Relaxed structures from a DFT study of a Si dangling bond (backed by two Si and one O) near the interface of SiO2 on Si(001)

They can include metastable forms and reference structures, such as a clean host or a free molecule. Learned potentials proposed many of the starting structures, and made any amorphous part.

A reaction's end (H8NO86Si166, net moment 1 μB), relaxed in r2SCAN:
261
Lattice="12.1738 0 0 0 12.1738 0 -0.3008 0.1299 29.8115" pbc="T T T"
O 5.982 6.069 0.091
Si 9.362 11.248 0.114
O 3.814 1.392 0.196
Si 2.467 8.95 0.403
Si 2.266 0.925 0.538
O 10.422 10.086 0.471
Si 4.495 5.554 0.636
Si 11.736 7.677 0.625
Si 7.118 10.567 0.628
Si 5.292 1.925 0.691
Si 11.913 3.907 0.726
Si 7.468 6.615 0.669
Si 9.565 3.284 0.886
O 9.888 0.307 1.004
Si 2.328 10.983 1.676
Si 3.525 7.34 1.819
Si 6.117 0.084 1.919
Si 1.121 2.435 1.945
Si 7.209 8.588 1.926
Si 10.915 9.43 1.918
Si 8.42 4.964 2.032
Si 12.108 5.867 1.975
Si 4.827 3.737 2.066
Si 9.666 1.396 2.212
Si 4.177 11.562 3.141
Si 5.331 8.009 3.235
Si 0.519 10.418 3.158
Si 2.924 3.141 3.31
Si 1.769 6.641 3.252
Si 9.045 9.093 3.325
Si 7.81 0.69 3.428
Si 11.585 1.785 3.445
Si 6.648 4.285 3.407
Si 10.255 5.555 3.381
Si 1.128 8.55 4.538
Si 3.549 1.221 4.559
Si 5.996 6.18 4.64
Si 4.756 9.804 4.624
Si 10.881 3.68 4.691
Si 2.367 4.918 4.718
Si 8.445 10.962 4.664
Si -0.046 12.111 4.718
Si 7.209 2.482 4.785
Si 9.655 7.344 4.755
Si 1.782 0.612 6.014
Si 5.335 1.834 6.017
Si 0.525 4.308 6.045
Si 4.203 5.53 6.035
Si 11.525 7.973 6.015
Si 2.933 9.157 5.968
Si 6.598 10.368 6.007
Si 10.264 11.558 6.043
Si 9.068 3.074 6.076
Si 7.803 6.736 6.056
Si 9.671 1.229 7.395
Si 1.145 2.456 7.365
Si 4.777 3.677 7.374
Si 8.431 4.904 7.41
Si -0.071 6.139 7.387
Si 3.568 7.356 7.372
Si 7.205 8.56 7.404
Si 10.88 9.756 7.416
Si 2.36 10.967 7.373
Si 5.988 12.194 7.373
Si 7.823 0.637 8.731
Si 11.495 1.858 8.742
Si 2.959 3.079 8.737
Si 10.272 5.523 8.746
Si 1.753 6.73 8.744
Si 4.173 11.573 8.742
Si 6.599 4.272 8.752
Si 5.389 7.938 8.763
Si 9.041 9.145 8.77
Si 0.534 10.395 8.754
Si -0.073 0.053 10.117
Si 3.562 1.246 10.09
Si 7.23 2.458 10.11
Si 10.898 3.695 10.103
Si 2.373 4.903 10.109
Si 5.986 6.092 10.13
Si 9.637 7.305 10.134
Si 1.126 8.552 10.093
Si 4.784 9.765 10.116
Si 8.433 10.997 10.1
Si 5.389 1.846 11.444
Si 2.951 9.137 11.447
Si 1.748 0.661 11.481
Si 9.06 3.103 11.456
Si 0.567 4.279 11.466
Si 4.17 5.495 11.518
Si 7.811 6.677 11.504
Si 11.481 7.926 11.453
Si 6.607 10.395 11.461
Si 10.259 11.625 11.45
Si 9.681 1.298 12.81
Si 4.804 3.637 12.845
Si -0.029 6.105 12.805
Si 7.178 8.545 12.785
Si 10.83 9.766 12.769
Si 2.337 10.964 12.771
Si 5.99 12.224 12.828
Si 1.19 2.488 12.888
Si 8.443 4.862 12.914
Si 3.539 7.346 12.858
Si 8.989 9.18 14.122
Si 0.5 10.316 14.092
Si 4.142 11.553 14.148
Si 7.827 0.756 14.153
Si 11.492 1.917 14.203
Si 10.358 5.511 14.176
Si 5.377 7.975 14.183
Si 3.052 3.012 14.293
Si 6.574 4.226 14.278
Si 1.741 6.691 14.253
Si 9.714 7.383 15.443
Si 8.326 11.057 15.415
Si -0.073 12.176 15.404
Si 5.983 6.157 15.506
Si 3.587 1.108 15.643
Si 10.932 3.723 15.629
Si 2.516 4.892 15.61
Si 1.062 8.541 15.562
Si 4.771 9.78 15.572
Si 7.153 2.388 15.745
Si 10.296 11.349 16.588
Si 7.944 6.575 16.675
Si 1.774 0.106 16.825
Si 2.826 9.363 16.839
Si 6.429 10.93 16.796
Si 8.893 3.562 16.858
Si 0.694 4.322 16.926
Si 11.265 8.422 16.876
Si 5.549 1.046 17.004
Si 4.311 5.577 17.035
O 8.295 5.054 17.198
O 10.744 9.935 17.257
O 2.305 10.826 17.363
O 0.421 5.777 17.614
H 4.798 4.366 17.765
O 7.849 7.61 17.938
O 1.193 0.758 18.221
H 9.72 1.045 18.21
O 1.033 3.349 18.207
O 3.058 8.435 18.188
O 6.949 10.175 18.19
N 10.033 12.24 18.242
O 9.279 3.053 18.4
O 11.345 7.834 18.404
Si 4.145 7.317 18.663
Si 11.719 6.334 18.845
Si 7.038 8.679 18.824
H 9.352 11.719 18.804
H 10.906 12.23 18.776
O 10.383 5.446 18.976
O 5.533 8.115 18.971
Si 1.574 2.089 19.053
Si 4.615 1.335 19.196
O 3.183 2.151 19.237
Si 9.672 4.133 19.575
O 4.355 12.009 19.808
O 3.722 6.74 20.149
O 5.616 2.141 20.194
O 0.409 6.312 20.19
O 7.851 8.818 20.216
O 8.381 4.606 20.392
O 0.778 1.974 20.464
O 10.747 3.405 20.504
H 2.146 11.014 20.575
O 6.068 5.718 20.78
Si 3.475 11.39 21.049
O 10.587 0.874 21.129
O 8 1.466 21.067
H 2.414 7.926 21.097
O 8.74 11.158 21.086
Si 11.539 2.21 21.209
Si 4.717 6.368 21.395
Si 6.546 2.034 21.51
Si 7.272 4.923 21.503
Si 8.129 9.71 21.535
Si 9.105 0.449 21.669
Si 0.532 6.935 21.672
O 4.208 10.097 21.685
O 1.722 8.021 21.762
O 11.317 7.665 22.049
O 6.739 3.52 22.119
O 3.353 0.36 22.193
O 5.108 7.71 22.196
O 4.011 5.26 22.33
O 6.729 9.864 22.309
O 9.21 9.073 22.527
O 5.869 1.073 22.633
Si 5.25 9.271 22.591
O 11.767 2.649 22.741
O 0.754 5.67 22.654
O 7.796 5.848 22.724
Si 4.339 1.141 23.203
O 3.912 2.693 23.15
O 9.969 4.576 23.205
Si 10.397 8.248 23.227
O 9.023 0.528 23.273
Si 3.877 4.237 23.58
Si 8.948 5.659 23.849
Si 10.99 3.517 23.873
O 9.731 7.047 24.093
Si 1.071 5.303 24.188
O 11.298 9.152 24.228
O 4.997 9.436 24.188
O 2.448 4.489 24.276
O 11.295 0.243 24.457
Si 9.844 0.932 24.606
O 4.245 0.457 24.673
O 5.04 4.511 24.678
O 10.078 2.522 24.755
O -0.097 4.321 24.755
O 1.144 6.664 25.035
O 1.697 11.996 24.954
O 4.809 7.053 25.114
O 8.358 5.122 25.243
Si 5.44 8.504 25.446
O 7.067 8.488 25.594
Si 0.223 12.163 25.605
Si 11.181 9.382 25.84
Si 3.087 12.277 25.755
O 9.056 0.433 25.894
Si 4.938 5.624 25.855
O 9.586 9.431 26.086
O -0.245 10.758 26.299
Si 1.12 7.378 26.485
O 2.263 8.523 26.496
O 0.315 1.327 26.554
O 11.864 8.138 26.637
Si 8.072 9.262 26.616
O 2.91 1.396 26.722
Si 7.74 5.078 26.734
O 3.657 5.266 26.748
O 6.269 5.747 26.75
O 3.317 11.002 26.713
O 7.446 10.747 26.805
O 4.821 8.97 26.871
O 7.455 3.553 27.168
Si 8.265 12.089 27.186
Si 3.327 9.479 27.252
Si 1.559 1.931 27.455
O 1.751 3.552 27.604
O 1.377 6.21 27.596
O 7.26 1.038 27.743
O 8.732 5.88 27.735
Si 2.474 5.01 27.811
O 8.171 8.47 28.015
Si 7.28 2.519 28.394
O 9.316 11.723 28.355
Si 8.742 7.148 28.785
O 3.023 9.386 28.838
O 1.271 1.208 28.875
H -0.161 4.273 29.127
O 5.886 2.616 29.227
H 6.038 10.485 29.19
O 8.559 2.797 29.333
O 3.17 5.154 29.265
O 10.274 7.421 29.306
O 0.673 8.457 29.799

A reaction's end (H8NO86Si166, net moment 1 μB), relaxed in r2SCAN:
261
Lattice="12.1738 0 0 0 12.1738 0 -0.3008 0.1299 29.8115" pbc="T T T"
O 5.982 6.074 0.097
Si 9.371 11.253 0.106
O 3.822 1.391 0.205
Si 2.475 8.951 0.397
Si 2.271 0.928 0.532
O 10.431 10.093 0.472
Si 4.492 5.558 0.635
Si 11.74 7.681 0.624
Si 7.127 10.569 0.624
Si 5.298 1.925 0.695
Si 11.921 3.911 0.724
Si 7.469 6.624 0.668
Si 9.572 3.289 0.885
O 9.891 0.311 1.002
Si 2.336 10.985 1.672
Si 3.53 7.345 1.822
Si 6.125 0.083 1.918
Si 1.128 2.437 1.943
Si 7.214 8.593 1.929
Si 10.921 9.434 1.916
Si 8.426 4.97 2.027
Si 12.116 5.871 1.973
Si 4.831 3.74 2.065
Si 9.674 1.399 2.21
Si 4.186 11.562 3.14
Si 5.337 8.013 3.238
Si 0.528 10.418 3.156
Si 2.931 3.142 3.311
Si 1.777 6.642 3.254
Si 9.053 9.095 3.324
Si 7.818 0.691 3.426
Si 11.594 1.783 3.442
Si 6.655 4.287 3.403
Si 10.262 5.556 3.378
Si 1.137 8.55 4.537
Si 3.559 1.221 4.557
Si 6.005 6.182 4.637
Si 4.764 9.808 4.625
Si 10.89 3.68 4.686
Si 2.377 4.919 4.718
Si 8.455 10.964 4.662
Si -0.036 12.11 4.714
Si 7.218 2.484 4.781
Si 9.666 7.344 4.751
Si 1.792 0.607 6.011
Si 5.347 1.835 6.014
Si 0.534 4.305 6.042
Si 4.214 5.531 6.035
Si 11.534 7.971 6.013
Si 2.942 9.158 5.967
Si 6.609 10.371 6.005
Si 10.274 11.557 6.04
Si 9.078 3.073 6.072
Si 7.816 6.736 6.05
Si 9.682 1.229 7.392
Si 1.154 2.45 7.362
Si 4.792 3.678 7.376
Si 8.443 4.904 7.406
Si -0.061 6.135 7.384
Si 3.579 7.357 7.374
Si 7.223 8.56 7.399
Si 10.891 9.756 7.411
Si 2.369 10.965 7.378
Si 6.001 12.196 7.373
Si 7.838 0.636 8.731
Si 11.506 1.856 8.74
Si 2.971 3.072 8.728
Si 10.283 5.521 8.743
Si 1.762 6.73 8.742
Si 4.188 11.571 8.741
Si 6.618 4.271 8.753
Si 5.409 7.936 8.755
Si 9.057 9.145 8.767
Si 0.539 10.394 8.754
Si -0.067 0.051 10.116
Si 3.58 1.244 10.086
Si 7.249 2.457 10.112
Si 10.906 3.691 10.103
Si 2.382 4.895 10.091
Si 6.005 6.093 10.125
Si 9.653 7.305 10.129
Si 1.128 8.55 10.093
Si 4.812 9.761 10.103
Si 8.453 10.996 10.1
Si 5.411 1.839 11.446
Si 2.975 9.128 11.419
Si 1.761 0.659 11.47
Si 9.076 3.096 11.471
Si 0.58 4.282 11.458
Si 4.181 5.479 11.495
Si 7.834 6.68 11.504
Si 11.481 7.931 11.469
Si 6.629 10.394 11.463
Si 10.27 11.626 11.466
Si 2.376 10.952 12.738
Si 9.689 1.294 12.839
Si 4.817 3.634 12.842
Si -0.024 6.099 12.81
Si 3.535 7.325 12.821
Si 7.207 8.548 12.79
Si 10.835 9.772 12.792
Si 6.028 12.224 12.834
Si 1.192 2.487 12.871
Si 8.459 4.865 12.913
Si 5.375 7.954 14.133
Si 0.562 10.297 14.057
Si 4.175 11.549 14.129
Si 7.843 0.746 14.198
Si 11.522 1.897 14.209
Si 10.368 5.497 14.189
Si 1.757 6.687 14.244
Si 8.985 9.204 14.164
Si 3.05 3.008 14.269
Si 6.587 4.232 14.272
Si 9.749 7.395 15.437
Si 0.005 12.135 15.355
Si 5.979 6.165 15.485
Si 4.761 9.742 15.479
Si 8.416 11.091 15.503
Si 3.599 1.104 15.607
Si 10.92 3.693 15.649
Si 2.502 4.874 15.597
Si 1.102 8.54 15.557
Si 7.153 2.421 15.758
Si 7.953 6.604 16.637
Si 10.406 11.47 16.654
Si 1.822 0.098 16.804
Si 2.888 9.352 16.839
Si 8.89 3.561 16.914
Si 0.669 4.325 16.924
Si 11.291 8.463 16.88
Si 5.487 1.158 17.01
Si 4.305 5.546 17.006
O 8.301 5.083 17.124
O 10.787 9.968 17.206
O 2.375 10.822 17.34
Si 6.927 11.411 17.308
O 0.39 5.783 17.598
H 4.809 4.319 17.694
N 10.289 0.496 17.849
O 7.849 7.655 17.881
O 1.299 0.778 18.198
O 1.011 3.356 18.197
O 3.126 8.42 18.18
O 6.594 10.047 18.155
H 11.138 0.78 18.314
H 7.756 12.194 18.282
H 9.483 0.62 18.44
O 11.381 7.867 18.4
O 9.178 3.16 18.478
Si 4.132 7.234 18.676
Si 11.718 6.36 18.847
Si 6.975 8.628 18.818
O 10.361 5.512 19.008
Si 1.574 2.115 19.056
O 5.56 7.899 19.06
Si 4.598 1.44 19.222
O 3.172 2.255 19.292
Si 9.648 4.204 19.628
O 4.353 12.1 19.807
O 3.655 6.649 20.141
O 5.612 2.221 20.223
O 0.434 6.323 20.177
O 7.841 8.842 20.166
O 0.745 1.975 20.441
O 10.746 3.451 20.511
O 8.395 4.703 20.487
H 2.167 11.029 20.538
O 6.022 5.688 20.843
Si 3.485 11.424 21.028
O 10.562 0.899 21.142
O 7.982 1.482 21.072
H 2.402 7.976 21.097
O 8.695 11.16 21.122
Si 11.51 2.224 21.196
Si 4.652 6.336 21.407
Si 6.546 2.057 21.533
Si 8.125 9.695 21.51
Si 7.249 4.944 21.575
O 4.241 10.131 21.643
Si 9.085 0.452 21.656
Si 0.553 6.922 21.67
O 1.725 8.027 21.779
O 11.332 7.62 22.067
O 3.336 0.357 22.204
O 6.759 3.523 22.183
O 5.002 7.705 22.18
O 6.733 9.775 22.314
O 3.952 5.244 22.366
O 9.223 9.035 22.473
O 5.853 1.077 22.633
O 0.799 5.651 22.642
Si 5.227 9.257 22.568
O 11.758 2.671 22.729
O 7.743 5.881 22.803
Si 4.328 1.134 23.211
O 3.889 2.682 23.185
O 9.946 4.599 23.199
Si 10.4 8.241 23.214
O 9.003 0.538 23.27
Si 3.85 4.223 23.616
Si 10.97 3.533 23.855
Si 8.941 5.679 23.874
O 9.73 7.064 24.114
Si 1.064 5.298 24.189
O 11.289 9.166 24.21
O 4.97 9.434 24.167
O 2.43 4.47 24.336
O 11.286 0.262 24.455
Si 9.83 0.947 24.59
O 4.244 0.443 24.68
O 10.061 2.538 24.742
O -0.126 4.342 24.747
O 5.027 4.505 24.699
O 1.133 6.67 25.023
O 1.689 12.009 24.953
O 4.814 7.054 25.114
O 8.391 5.124 25.278
Si 5.431 8.515 25.427
O 7.058 8.505 25.58
Si 0.212 12.177 25.597
Si 11.175 9.393 25.821
Si 3.079 12.281 25.754
O 9.053 0.451 25.893
Si 4.943 5.631 25.862
O 9.582 9.443 26.078
O -0.252 10.768 26.288
Si 1.11 7.384 26.472
O 2.256 8.526 26.492
O 0.31 1.335 26.558
O 11.857 8.149 26.624
Si 8.068 9.268 26.602
O 2.908 1.405 26.72
Si 7.745 5.077 26.75
O 3.294 11.011 26.726
O 3.669 5.289 26.773
O 6.278 5.753 26.754
O 7.447 10.753 26.811
O 4.815 8.984 26.854
O 7.451 3.552 27.178
Si 3.321 9.482 27.243
Si 8.271 12.095 27.18
Si 1.558 1.941 27.448
O 1.753 3.561 27.607
O 1.369 6.217 27.588
O 7.264 1.033 27.759
Si 2.469 5.022 27.811
O 8.731 5.866 27.77
O 8.172 8.465 27.999
Si 7.285 2.516 28.399
O 9.324 11.727 28.351
Si 8.742 7.156 28.785
O 3.03 9.378 28.834
O 1.275 1.22 28.875
H -0.153 4.277 29.126
O 5.895 2.619 29.239
H 6.04 10.481 29.192
O 8.566 2.797 29.339
O 3.152 5.166 29.276
O 10.273 7.429 29.313
O 0.678 8.46 29.805

A reaction's end (H8NO86Si166, net moment 1 μB), relaxed in r2SCAN:
261
Lattice="12.1738 0 0 0 12.1738 0 -0.3008 0.1299 29.8115" pbc="T T T"
O 5.978 6.067 0.097
Si 9.366 11.244 0.112
O 3.814 1.384 0.208
Si 2.468 8.947 0.405
Si 2.264 0.918 0.537
O 10.425 10.083 0.475
Si 4.489 5.549 0.634
Si 11.736 7.673 0.628
Si 7.121 10.562 0.626
Si 5.291 1.917 0.696
Si 11.913 3.905 0.724
Si 7.465 6.615 0.67
Si 9.565 3.279 0.889
O 9.887 0.299 1.011
Si 2.327 10.978 1.679
Si 3.525 7.336 1.821
Si 6.118 0.075 1.92
Si 1.12 2.431 1.942
Si 7.208 8.585 1.93
Si 10.915 9.426 1.921
Si 8.418 4.961 2.03
Si 12.108 5.863 1.977
Si 4.825 3.733 2.066
Si 9.667 1.391 2.216
Si 4.178 11.556 3.143
Si 5.33 8.006 3.238
Si 0.519 10.414 3.16
Si 2.922 3.137 3.309
Si 1.77 6.637 3.254
Si 9.045 9.089 3.327
Si 7.809 0.685 3.429
Si 11.587 1.781 3.444
Si 6.648 4.28 3.405
Si 10.253 5.552 3.38
Si 1.129 8.546 4.538
Si 3.55 1.217 4.556
Si 5.997 6.175 4.637
Si 4.755 9.8 4.625
Si 10.88 3.677 4.687
Si 2.368 4.913 4.716
Si 8.445 10.958 4.665
Si -0.044 12.108 4.717
Si 7.208 2.478 4.783
Si 9.657 7.339 4.755
Si 1.784 0.606 6.011
Si 5.335 1.831 6.015
Si 0.524 4.304 6.04
Si 4.205 5.525 6.032
Si 11.527 7.968 6.015
Si 2.933 9.153 5.968
Si 6.598 10.366 6.007
Si 10.265 11.555 6.04
Si 9.069 3.07 6.072
Si 7.805 6.733 6.053
Si 9.671 1.226 7.391
Si 1.145 2.453 7.359
Si 4.779 3.673 7.375
Si 8.433 4.901 7.406
Si -0.069 6.132 7.386
Si 3.568 7.349 7.371
Si 7.208 8.556 7.403
Si 10.883 9.755 7.411
Si 2.36 10.964 7.376
Si 5.986 12.191 7.374
Si 7.824 0.635 8.727
Si 11.498 1.854 8.734
Si 2.957 3.076 8.73
Si 6.604 4.268 8.749
Si 10.273 5.52 8.742
Si 1.757 6.723 8.745
Si 4.173 11.571 8.745
Si 5.389 7.933 8.758
Si 9.046 9.147 8.762
Si 0.533 10.392 8.752
Si -0.074 0.053 10.111
Si 3.556 1.247 10.086
Si 7.234 2.455 10.106
Si 10.9 3.688 10.096
Si 2.377 4.893 10.108
Si 5.992 6.088 10.124
Si 9.645 7.309 10.123
Si 1.126 8.547 10.088
Si 4.784 9.757 10.107
Si 8.435 10.996 10.095
Si 5.387 1.847 11.434
Si 2.951 9.133 11.439
Si 10.259 11.628 11.449
Si 1.742 0.66 11.48
Si 9.065 3.097 11.456
Si 0.568 4.272 11.464
Si 4.181 5.485 11.516
Si 7.821 6.689 11.49
Si 11.48 7.931 11.454
Si 6.607 10.387 11.45
Si 9.674 1.294 12.822
Si -0.024 6.102 12.797
Si 3.542 7.337 12.846
Si 7.196 8.549 12.786
Si 10.832 9.773 12.766
Si 2.33 10.957 12.763
Si 5.974 12.215 12.803
Si 1.177 2.483 12.893
Si 4.822 3.627 12.861
Si 8.46 4.874 12.89
Si 7.805 0.71 14.121
Si 8.992 9.213 14.122
Si 0.501 10.33 14.088
Si 4.132 11.551 14.13
Si 11.488 1.891 14.223
Si 10.363 5.515 14.167
Si 1.748 6.685 14.24
Si 5.379 7.974 14.159
Si 3.047 3.007 14.284
Si 6.618 4.25 14.254
Si 9.735 7.408 15.406
Si -0.12 12.141 15.435
Si 5.99 6.161 15.494
Si 1.069 8.536 15.538
Si 4.776 9.776 15.544
Si 8.356 11.067 15.46
Si 3.573 1.102 15.629
Si 10.918 3.726 15.626
Si 2.506 4.883 15.603
Si 7.303 2.205 15.935
Si 7.95 6.671 16.644
H 8.31 1.291 16.703
Si 1.763 0.093 16.809
Si 2.837 9.344 16.813
Si 6.41 10.939 16.791
Si 10.261 11.435 16.776
Si 8.895 3.68 16.917
Si 0.68 4.313 16.932
Si 11.277 8.444 16.859
Si 5.497 1.03 17.017
Si 4.313 5.562 17.018
O 8.331 5.182 17.212
O 10.769 9.941 17.199
O 2.32 10.81 17.317
O 0.41 5.764 17.619
H 4.802 4.337 17.719
O 7.86 7.749 17.862
O 1.273 0.737 18.228
O 1.023 3.324 18.189
O 3.079 8.418 18.161
O 6.808 10.211 18.22
H 9.586 0.982 18.322
N 10.019 12.247 18.25
O 9.255 3.181 18.443
O 11.383 7.856 18.381
Si 4.148 7.29 18.658
Si 7.011 8.723 18.823
Si 11.753 6.37 18.861
O 5.55 8.049 18.972
H 10.713 12.115 18.974
Si 1.579 2.08 19.056
O 10.409 5.518 19.076
Si 4.593 1.337 19.216
O 3.187 2.193 19.257
Si 9.691 4.195 19.644
O 4.308 12.017 19.825
O 3.713 6.712 20.136
O 5.617 2.131 20.196
O 0.496 6.384 20.173
O 7.823 8.839 20.212
O 0.781 1.971 20.464
O 10.764 3.418 20.53
O 8.41 4.662 20.474
H 2.117 10.999 20.613
O 6.065 5.719 20.813
O 8.001 1.472 21.069
H 2.419 8.041 21.148
Si 3.45 11.385 21.071
O 10.595 0.876 21.169
Si 11.544 2.203 21.218
O 8.726 11.145 21.188
Si 4.695 6.354 21.397
Si 6.55 2.026 21.512
Si 7.261 4.929 21.553
Si 8.117 9.695 21.553
Si 9.104 0.452 21.673
Si 0.572 6.954 21.68
O 4.201 10.092 21.69
O 1.749 8.047 21.838
O 6.726 3.512 22.13
O 11.336 7.642 22.052
O 3.338 0.346 22.224
O 5.053 7.696 22.211
O 3.992 5.237 22.327
O 6.717 9.815 22.341
O 9.188 8.995 22.517
O 5.863 1.063 22.633
O 0.792 5.667 22.637
Si 5.228 9.254 22.602
O 11.79 2.651 22.751
O 7.764 5.839 22.796
Si 4.341 1.13 23.214
O 3.906 2.68 23.171
O 9.96 4.555 23.206
Si 10.4 8.22 23.221
O 9.012 0.587 23.285
Si 3.876 4.226 23.585
Si 11.004 3.517 23.875
Si 8.957 5.641 23.873
O 9.761 7.019 24.11
Si 1.085 5.309 24.178
O 11.289 9.146 24.217
O 4.969 9.426 24.201
O 2.455 4.486 24.298
O 11.29 0.233 24.46
Si 9.848 0.948 24.61
O 4.254 0.449 24.688
O -0.095 4.348 24.749
O 5.047 4.508 24.676
O 10.117 2.53 24.792
O 1.162 6.677 25.017
O 1.699 11.991 24.959
O 4.8 7.046 25.136
O 8.398 5.101 25.279
Si 5.431 8.5 25.454
O 7.059 8.486 25.596
Si 0.221 12.153 25.601
Si 11.18 9.373 25.828
Si 3.089 12.274 25.759
O 9.06 0.446 25.903
Si 4.946 5.612 25.858
O 9.586 9.42 26.087
O -0.243 10.745 26.294
Si 1.125 7.377 26.472
O 2.263 8.526 26.505
O 0.313 1.314 26.559
O 11.866 8.129 26.627
Si 8.071 9.255 26.611
O 2.909 1.394 26.727
Si 7.749 5.063 26.75
O 6.282 5.738 26.749
O 3.315 11.005 26.73
O 3.677 5.238 26.766
O 7.453 10.742 26.809
O 4.822 8.97 26.884
O 7.452 3.539 27.182
Si 8.272 12.085 27.185
Si 3.328 9.479 27.258
Si 1.555 1.924 27.453
O 1.745 3.545 27.613
O 1.385 6.203 27.579
O 7.26 1.021 27.761
Si 2.474 5.001 27.808
O 8.73 5.859 27.768
O 8.17 8.459 28.012
Si 7.28 2.504 28.402
O 9.322 11.719 28.358
Si 8.74 7.145 28.79
O 3.026 9.384 28.847
O 1.269 1.203 28.878
H -0.162 4.275 29.127
O 5.888 2.608 29.239
H 6.037 10.475 29.192
O 8.559 2.783 29.345
O 3.156 5.153 29.272
O 10.271 7.419 29.317
O 0.674 8.453 29.808
